Relaxed structures from a DFT study of NMe3 adsorbed on Mo(110), with half a layer of O in threefold hollows (2×1)

They can include metastable forms and reference structures, such as a clean host or a free molecule. Learned potentials proposed many of the starting structures, and made any amorphous part.

A slab (C3H9Mo64NO8), relaxed in r2SCAN+rVV10 with the first 32 atoms held:
85
Lattice="10.8912 0 0 -3.6304 10.2683 0 0 0 29" pbc="T T F"
Mo 0.908 1.284 5
Mo 3.63 1.284 5
Mo 6.353 1.284 5
Mo 9.076 1.284 5
Mo 0 3.851 5
Mo 2.723 3.851 5
Mo 5.446 3.851 5
Mo 8.168 3.851 5
Mo -0.908 6.418 5
Mo 1.815 6.418 5
Mo 4.538 6.418 5
Mo 7.261 6.418 5
Mo -1.815 8.985 5
Mo 0.908 8.985 5
Mo 3.63 8.985 5
Mo 6.353 8.985 5
Mo 0 0 7.223
Mo 2.723 0 7.223
Mo 5.446 0 7.223
Mo 8.168 0 7.223
Mo -0.908 2.567 7.223
Mo 1.815 2.567 7.223
Mo 4.538 2.567 7.223
Mo 7.261 2.567 7.223
Mo -1.815 5.134 7.223
Mo 0.908 5.134 7.223
Mo 3.63 5.134 7.223
Mo 6.353 5.134 7.223
Mo -2.723 7.701 7.223
Mo 0 7.701 7.223
Mo 2.723 7.701 7.223
Mo 5.446 7.701 7.223
Mo 3.612 1.292 9.429
Mo 9.053 1.3 9.427
Mo 2.71 3.875 9.448
Mo 8.146 3.864 9.424
Mo 7.245 6.435 9.419
Mo 0.889 8.998 9.427
Mo 6.337 9.012 9.418
Mo 0.904 1.293 9.479
Mo 6.341 1.289 9.487
Mo -0.006 3.859 9.482
Mo 5.427 3.871 9.487
Mo -0.913 6.424 9.478
Mo 1.82 6.418 9.452
Mo 4.534 6.427 9.49
Mo -1.821 8.992 9.481
Mo 3.623 8.996 9.479
Mo 5.337 0.065 11.64
Mo 10.775 0.082 11.623
Mo 9.852 2.642 11.624
Mo 4.413 2.653 11.608
Mo 8.95 5.218 11.624
Mo 2.613 7.782 11.617
Mo 8.067 7.787 11.616
Mo 1.805 2.526 11.677
Mo 7.266 2.535 11.697
Mo 0.908 5.093 11.685
Mo 6.367 5.111 11.671
Mo 0.02 7.667 11.693
Mo 5.469 7.692 11.658
Mo -0.889 10.235 11.694
Mo 4.547 10.245 11.695
Mo 3.493 5.135 11.842
O 1.301 0.9 12.811
O 6.729 0.911 12.821
O 0.367 3.465 12.813
O 5.85 3.486 12.816
O -0.516 6.041 12.807
O 5.027 6.127 12.805
O -1.416 8.611 12.81
O 4.037 8.609 12.805
H 2.038 2.989 14.336
N 3.189 4.767 14.429
H 3.805 2.748 14.468
H 1.111 5.183 14.461
H 2.172 6.605 14.618
C 2.957 3.356 14.789
H 5.251 4.672 14.871
C 2.035 5.559 14.897
H 4.527 6.28 15.05
C 4.368 5.216 15.198
H 2.859 3.26 15.879
H 1.954 5.492 15.991
H 4.187 5.019 16.263

A slab (C3H9Mo64NO8), relaxed in r2SCAN+rVV10 with the first 32 atoms held:
85
Lattice="10.8912 0 0 -3.6304 10.2683 0 0 0 29" pbc="T T F"
Mo 0.908 1.284 5
Mo 3.63 1.284 5
Mo 6.353 1.284 5
Mo 9.076 1.284 5
Mo 0 3.851 5
Mo 2.723 3.851 5
Mo 5.446 3.851 5
Mo 8.168 3.851 5
Mo -0.908 6.418 5
Mo 1.815 6.418 5
Mo 4.538 6.418 5
Mo 7.261 6.418 5
Mo -1.815 8.985 5
Mo 0.908 8.985 5
Mo 3.63 8.985 5
Mo 6.353 8.985 5
Mo 0 0 7.223
Mo 2.723 0 7.223
Mo 5.446 0 7.223
Mo 8.168 0 7.223
Mo -0.908 2.567 7.223
Mo 1.815 2.567 7.223
Mo 4.538 2.567 7.223
Mo 7.261 2.567 7.223
Mo -1.815 5.134 7.223
Mo 0.908 5.134 7.223
Mo 3.63 5.134 7.223
Mo 6.353 5.134 7.223
Mo -2.723 7.701 7.223
Mo 0 7.701 7.223
Mo 2.723 7.701 7.223
Mo 5.446 7.701 7.223
Mo 3.607 1.291 9.421
Mo 9.059 1.298 9.428
Mo 2.702 3.862 9.421
Mo 8.136 3.871 9.444
Mo 1.8 6.431 9.429
Mo 0.891 9.001 9.428
Mo 6.337 8.999 9.424
Mo 0.902 1.292 9.482
Mo 6.351 1.29 9.48
Mo -0.006 3.861 9.483
Mo 5.436 3.857 9.481
Mo -0.908 6.425 9.484
Mo 4.546 6.415 9.488
Mo 7.235 6.422 9.454
Mo -1.823 8.989 9.481
Mo 3.626 8.992 9.48
Mo 5.344 0.082 11.631
Mo 10.791 0.08 11.629
Mo 4.424 2.646 11.602
Mo 9.888 2.644 11.625
Mo 3.533 5.209 11.618
Mo 8.995 5.207 11.623
Mo 2.617 7.791 11.622
Mo 8.062 7.808 11.624
Mo 1.834 2.538 11.694
Mo 7.275 2.538 11.689
Mo 0.944 5.106 11.698
Mo 0.031 7.676 11.694
Mo 5.465 7.679 11.687
Mo -0.882 10.245 11.694
Mo 4.563 10.244 11.691
Mo 6.442 5.124 11.877
O 1.31 0.914 12.816
O 6.765 0.91 12.813
O 5.807 3.402 12.824
O 0.4 3.486 12.818
O -0.494 6.052 12.818
O 4.878 6.085 12.814
O -1.389 8.623 12.816
O 4.041 8.624 12.809
H 9.067 4.484 14.3
H -2.329 6.812 14.304
N 7.107 5.284 14.428
H 6.877 7.378 14.471
H 7.766 3.288 14.551
C 8.121 4.287 14.807
C 7.603 6.622 14.783
H 5.495 4.045 14.973
H 5.155 5.785 15.041
C 5.9 5.019 15.235
H 8.303 4.326 15.89
H 7.739 6.703 15.871
H 6.169 5.031 16.299

A slab (C3H9Mo64NO8), relaxed in r2SCAN+rVV10 with the first 32 atoms held:
85
Lattice="10.8912 0 0 -3.6304 10.2683 0 0 0 29" pbc="T T F"
Mo 0.908 1.284 5
Mo 3.63 1.284 5
Mo 6.353 1.284 5
Mo 9.076 1.284 5
Mo 0 3.851 5
Mo 2.723 3.851 5
Mo 5.446 3.851 5
Mo 8.168 3.851 5
Mo -0.908 6.418 5
Mo 1.815 6.418 5
Mo 4.538 6.418 5
Mo 7.261 6.418 5
Mo -1.815 8.985 5
Mo 0.908 8.985 5
Mo 3.63 8.985 5
Mo 6.353 8.985 5
Mo 0 0 7.223
Mo 2.723 0 7.223
Mo 5.446 0 7.223
Mo 8.168 0 7.223
Mo -0.908 2.567 7.223
Mo 1.815 2.567 7.223
Mo 4.538 2.567 7.223
Mo 7.261 2.567 7.223
Mo -1.815 5.134 7.223
Mo 0.908 5.134 7.223
Mo 3.63 5.134 7.223
Mo 6.353 5.134 7.223
Mo -2.723 7.701 7.223
Mo 0 7.701 7.223
Mo 2.723 7.701 7.223
Mo 5.446 7.701 7.223
Mo 9.06 1.301 9.419
Mo 2.704 3.863 9.427
Mo 8.152 3.878 9.418
Mo 1.797 6.427 9.429
Mo 7.237 6.434 9.427
Mo 0.894 9.009 9.448
Mo 6.331 8.998 9.424
Mo 0.902 1.29 9.477
Mo 3.635 1.284 9.452
Mo 6.349 1.293 9.49
Mo -0.006 3.858 9.481
Mo 5.438 3.862 9.479
Mo -0.911 6.428 9.479
Mo 4.526 6.423 9.487
Mo -1.821 8.993 9.482
Mo 3.612 9.005 9.488
Mo 10.764 0.084 11.623
Mo 4.428 2.647 11.616
Mo 9.882 2.652 11.616
Mo 3.521 5.199 11.641
Mo 8.959 5.216 11.623
Mo 2.598 7.788 11.608
Mo 8.038 7.774 11.625
Mo 1.835 2.534 11.691
Mo 7.284 2.557 11.658
Mo 0.926 5.1 11.695
Mo 6.362 5.111 11.695
Mo -0.01 7.661 11.679
Mo 5.45 7.669 11.696
Mo -0.908 10.226 11.684
Mo 4.551 10.245 11.671
Mo 5.31 0.001 11.843
O 1.298 0.907 12.806
O 6.844 0.993 12.807
O 0.398 3.477 12.81
O 5.853 3.475 12.804
O -0.515 6.035 12.812
O 4.913 6.045 12.821
O -1.45 8.602 12.812
O 4.034 8.62 12.816
H 0.168 8.17 14.344
N 1.373 9.911 14.429
H 2.942 0.135 14.454
H 1.928 7.878 14.481
H 4.052 1.517 14.608
C 1.097 8.511 14.796
C 3.878 0.477 14.891
H 3.433 9.753 14.857
H 6.39 1.115 15.043
C 6.2 0.056 15.19
H 0.994 8.423 15.887
H 3.793 0.419 15.985
H 2.392 10.132 16.257

A slab (C3H9Mo64NO8), relaxed in r2SCAN+rVV10 with the first 32 atoms held:
85
Lattice="10.8912 0 0 -3.6304 10.2683 0 0 0 29" pbc="T T F"
Mo 0.908 1.284 5
Mo 3.63 1.284 5
Mo 6.353 1.284 5
Mo 9.076 1.284 5
Mo 0 3.851 5
Mo 2.723 3.851 5
Mo 5.446 3.851 5
Mo 8.168 3.851 5
Mo -0.908 6.418 5
Mo 1.815 6.418 5
Mo 4.538 6.418 5
Mo 7.261 6.418 5
Mo -1.815 8.985 5
Mo 0.908 8.985 5
Mo 3.63 8.985 5
Mo 6.353 8.985 5
Mo 0 0 7.223
Mo 2.723 0 7.223
Mo 5.446 0 7.223
Mo 8.168 0 7.223
Mo -0.908 2.567 7.223
Mo 1.815 2.567 7.223
Mo 4.538 2.567 7.223
Mo 7.261 2.567 7.223
Mo -1.815 5.134 7.223
Mo 0.908 5.134 7.223
Mo 3.63 5.134 7.223
Mo 6.353 5.134 7.223
Mo -2.723 7.701 7.223
Mo 0 7.701 7.223
Mo 2.723 7.701 7.223
Mo 5.446 7.701 7.223
Mo 3.612 1.296 9.433
Mo 9.053 1.297 9.418
Mo 8.146 3.867 9.422
Mo 7.244 6.435 9.418
Mo 0.887 8.999 9.427
Mo 6.337 9.009 9.418
Mo 0.904 1.292 9.477
Mo 6.341 1.29 9.484
Mo -0.005 3.858 9.477
Mo 2.712 3.874 9.452
Mo 5.425 3.874 9.488
Mo -0.912 6.424 9.478
Mo 1.823 6.417 9.457
Mo 4.534 6.426 9.498
Mo -1.821 8.994 9.482
Mo 3.622 8.996 9.477
Mo 5.335 0.066 11.64
Mo 10.777 0.085 11.62
Mo 9.85 2.628 11.606
Mo 4.407 2.667 11.62
Mo 8.948 5.226 11.622
Mo 2.612 7.787 11.612
Mo 8.07 7.781 11.618
Mo 1.811 2.524 11.689
Mo 7.262 2.535 11.685
Mo 0.903 5.09 11.679
Mo 6.366 5.115 11.67
Mo 0.018 7.667 11.691
Mo 5.47 7.686 11.663
Mo -0.887 10.234 11.701
Mo 4.549 10.248 11.684
Mo 3.49 5.144 11.878
O 1.297 0.901 12.815
O 6.729 0.913 12.812
O 0.342 3.449 12.783
O 5.863 3.487 12.808
O -0.502 6.035 12.814
O 5.05 6.121 12.842
O -1.418 8.609 12.813
O 4.05 8.625 12.796
N 3.059 5.114 14.436
H 2.088 6.987 14.425
H 0.961 4.877 14.593
H 3.858 7.064 14.595
H 1.887 3.369 14.668
H 4.288 3.446 14.833
H 5.143 4.996 14.774
C 2.965 6.518 14.88
C 1.873 4.416 14.964
C 4.232 4.502 15.094
H 2.846 6.552 15.971
H 1.879 4.477 16.06
H 4.123 4.598 16.182

A slab (C3H9Mo64NO8), relaxed in r2SCAN+rVV10 with the first 32 atoms held:
85
Lattice="10.8912 0 0 -3.6304 10.2683 0 0 0 29" pbc="T T F"
Mo 0.908 1.284 5
Mo 3.63 1.284 5
Mo 6.353 1.284 5
Mo 9.076 1.284 5
Mo 0 3.851 5
Mo 2.723 3.851 5
Mo 5.446 3.851 5
Mo 8.168 3.851 5
Mo -0.908 6.418 5
Mo 1.815 6.418 5
Mo 4.538 6.418 5
Mo 7.261 6.418 5
Mo -1.815 8.985 5
Mo 0.908 8.985 5
Mo 3.63 8.985 5
Mo 6.353 8.985 5
Mo 0 0 7.223
Mo 2.723 0 7.223
Mo 5.446 0 7.223
Mo 8.168 0 7.223
Mo -0.908 2.567 7.223
Mo 1.815 2.567 7.223
Mo 4.538 2.567 7.223
Mo 7.261 2.567 7.223
Mo -1.815 5.134 7.223
Mo 0.908 5.134 7.223
Mo 3.63 5.134 7.223
Mo 6.353 5.134 7.223
Mo -2.723 7.701 7.223
Mo 0 7.701 7.223
Mo 2.723 7.701 7.223
Mo 5.446 7.701 7.223
Mo 3.614 1.296 9.431
Mo 9.058 1.303 9.425
Mo 2.704 3.863 9.428
Mo 8.148 3.869 9.428
Mo 1.798 6.433 9.432
Mo 7.24 6.431 9.43
Mo 0.894 8.999 9.437
Mo 6.335 8.999 9.427
Mo 0.902 1.29 9.483
Mo 6.347 1.291 9.485
Mo -0.004 3.859 9.483
Mo 5.437 3.86 9.486
Mo -0.914 6.426 9.483
Mo 4.528 6.43 9.487
Mo -1.822 8.992 9.481
Mo 3.627 8.993 9.483
Mo 5.325 0.077 11.649
Mo 10.78 0.082 11.626
Mo 4.428 2.644 11.634
Mo 9.874 2.65 11.627
Mo 3.518 5.208 11.629
Mo 8.959 5.213 11.632
Mo 8.048 7.783 11.63
Mo 1.833 2.535 11.698
Mo 7.279 2.543 11.694
Mo 0.919 5.097 11.687
Mo 6.366 5.106 11.703
Mo 0.005 7.667 11.686
Mo 5.461 7.672 11.694
Mo 2.597 7.76 11.661
Mo -0.895 10.238 11.694
Mo 4.557 10.243 11.683
O 1.303 0.911 12.813
O 6.772 0.93 12.811
O 0.396 3.477 12.813
O 5.837 3.479 12.817
O -0.51 6.04 12.813
O 4.926 6.048 12.821
O -1.422 8.613 12.812
O 4.054 8.637 12.813
H 1.954 7.181 13.903
H 1.264 9.583 14.073
H -0.422 7.801 14.936
C 2.28 7.257 14.992
H 3.339 7.512 14.972
H 2.729 9.823 15.048
C 1.676 9.551 15.122
H 2.128 6.266 15.42
H 4.762 0.027 15.703
N 1.517 8.243 15.683
C 0.128 7.871 15.886
H 0.078 6.904 16.387
H -0.36 8.619 16.512

A slab (C3H9Mo64NO8), relaxed in rev-vdW-DF2 with the first 32 atoms held:
85
Lattice="10.9054 0 0 -3.6351 10.2817 0 0 0 29.0377" pbc="T T F"
Mo 0.909 1.286 5.007
Mo 3.635 1.286 5.007
Mo 6.361 1.286 5.007
Mo 9.088 1.286 5.007
Mo 0 3.856 5.007
Mo 2.727 3.856 5.007
Mo 5.453 3.856 5.007
Mo 8.179 3.856 5.007
Mo -0.909 6.426 5.007
Mo 1.817 6.426 5.007
Mo 4.544 6.426 5.007
Mo 7.27 6.426 5.007
Mo -1.817 8.997 5.007
Mo 0.909 8.997 5.007
Mo 3.635 8.997 5.007
Mo 6.361 8.997 5.007
Mo 0 0 7.232
Mo 2.727 0 7.232
Mo 5.453 0 7.232
Mo 8.179 0 7.232
Mo -0.909 2.57 7.232
Mo 1.817 2.57 7.232
Mo 4.544 2.57 7.232
Mo 7.27 2.57 7.232
Mo -1.817 5.141 7.232
Mo 0.909 5.141 7.232
Mo 3.635 5.141 7.232
Mo 6.361 5.141 7.232
Mo -2.727 7.711 7.232
Mo 0 7.711 7.232
Mo 2.727 7.711 7.232
Mo 5.453 7.711 7.232
Mo 3.611 1.294 9.431
Mo 9.069 1.301 9.439
Mo 2.704 3.867 9.431
Mo 1.801 6.44 9.44
Mo 0.891 9.014 9.438
Mo 6.343 9.012 9.436
Mo 0.901 1.294 9.494
Mo 6.358 1.292 9.492
Mo -0.007 3.866 9.496
Mo 5.444 3.864 9.497
Mo 8.146 3.877 9.453
Mo -0.911 6.435 9.495
Mo 4.55 6.424 9.5
Mo 7.242 6.431 9.465
Mo -1.827 9.001 9.493
Mo 3.63 9.004 9.492
Mo 5.345 0.088 11.645
Mo 10.8 0.087 11.646
Mo 4.425 2.652 11.619
Mo 9.895 2.653 11.64
Mo 3.533 5.22 11.631
Mo 9.002 5.222 11.635
Mo 2.617 7.808 11.637
Mo 8.07 7.823 11.637
Mo 1.827 2.547 11.704
Mo 7.275 2.548 11.698
Mo 0.936 5.119 11.708
Mo 0.022 7.692 11.704
Mo 5.464 7.693 11.698
Mo -0.893 10.263 11.703
Mo 4.559 10.264 11.701
Mo 6.44 5.137 11.89
O 1.315 0.918 12.841
O 6.776 0.916 12.838
O 5.812 3.414 12.847
O 0.403 3.493 12.841
O -0.493 6.064 12.841
O 4.882 6.095 12.839
O -1.39 8.636 12.84
O 4.049 8.639 12.833
H 9.088 4.503 14.36
H -2.334 6.84 14.368
N 7.118 5.297 14.496
H 6.87 7.398 14.536
H 7.782 3.292 14.598
C 8.135 4.297 14.867
C 7.605 6.642 14.851
H 5.501 4.036 15.016
H 5.142 5.786 15.077
C 5.897 5.022 15.284
H 7.742 6.727 15.947
H 8.317 4.324 15.96
H 6.148 5.036 16.362

A slab (C3H9Mo64NO8), relaxed in vdW-DF2 with the first 32 atoms held:
85
Lattice="11.1831 0 0 -3.7277 10.5435 0 0 0 29.7772" pbc="T T F"
Mo 0.932 1.318 5.134
Mo 3.727 1.318 5.134
Mo 6.523 1.318 5.134
Mo 9.319 1.318 5.134
Mo 0 3.954 5.134
Mo 2.796 3.954 5.134
Mo 5.592 3.954 5.134
Mo 8.387 3.954 5.134
Mo -0.932 6.59 5.134
Mo 1.864 6.59 5.134
Mo 4.66 6.59 5.134
Mo 7.456 6.59 5.134
Mo -1.864 9.226 5.134
Mo 0.932 9.226 5.134
Mo 3.727 9.226 5.134
Mo 6.523 9.226 5.134
Mo 0 0 7.417
Mo 2.796 0 7.417
Mo 5.592 0 7.417
Mo 8.387 0 7.417
Mo -0.932 2.636 7.417
Mo 1.864 2.636 7.417
Mo 4.66 2.636 7.417
Mo 7.456 2.636 7.417
Mo -1.864 5.272 7.417
Mo 0.932 5.272 7.417
Mo 3.727 5.272 7.417
Mo 6.523 5.272 7.417
Mo -2.796 7.907 7.417
Mo 0 7.907 7.417
Mo 2.796 7.907 7.417
Mo 5.592 7.907 7.417
Mo 0.929 1.326 9.738
Mo 3.704 1.329 9.675
Mo 6.523 1.324 9.736
Mo 9.3 1.334 9.68
Mo -0.004 3.964 9.74
Mo 2.773 3.968 9.677
Mo 5.587 3.962 9.741
Mo 8.356 3.974 9.69
Mo -0.931 6.598 9.738
Mo 1.845 6.605 9.683
Mo 4.667 6.589 9.743
Mo 7.429 6.598 9.699
Mo -1.87 9.231 9.735
Mo 0.913 9.243 9.681
Mo 3.725 9.233 9.737
Mo 6.503 9.243 9.676
Mo 5.465 0.087 11.945
Mo 11.059 0.085 11.945
Mo 4.526 2.718 11.925
Mo 10.131 2.722 11.939
Mo 3.606 5.354 11.937
Mo 9.213 5.353 11.932
Mo 2.668 8 11.94
Mo 8.26 8.021 11.929
Mo 1.894 2.597 12.011
Mo 7.484 2.596 12.001
Mo 0.978 5.235 12.016
Mo 0.04 7.871 12.012
Mo 5.623 7.874 12.003
Mo -0.896 10.509 12.01
Mo 4.695 10.509 12.008
Mo 6.614 5.253 12.138
O 1.344 0.927 13.138
O 6.945 0.927 13.136
O 5.974 3.511 13.134
O 0.411 3.567 13.141
O -0.518 6.201 13.141
O 5.033 6.223 13.136
O -1.436 8.837 13.137
O 4.148 8.841 13.133
H 9.395 4.67 14.959
H -2.372 7.021 14.953
H 8.122 3.433 15.12
N 7.409 5.426 15.05
H 7.109 7.522 15.107
C 8.444 4.428 15.433
C 7.857 6.794 15.427
H 5.796 4.118 15.458
H 5.379 5.841 15.49
C 6.137 5.108 15.757
H 8.593 4.418 16.523
H 7.979 6.88 16.517
H 6.294 5.125 16.845
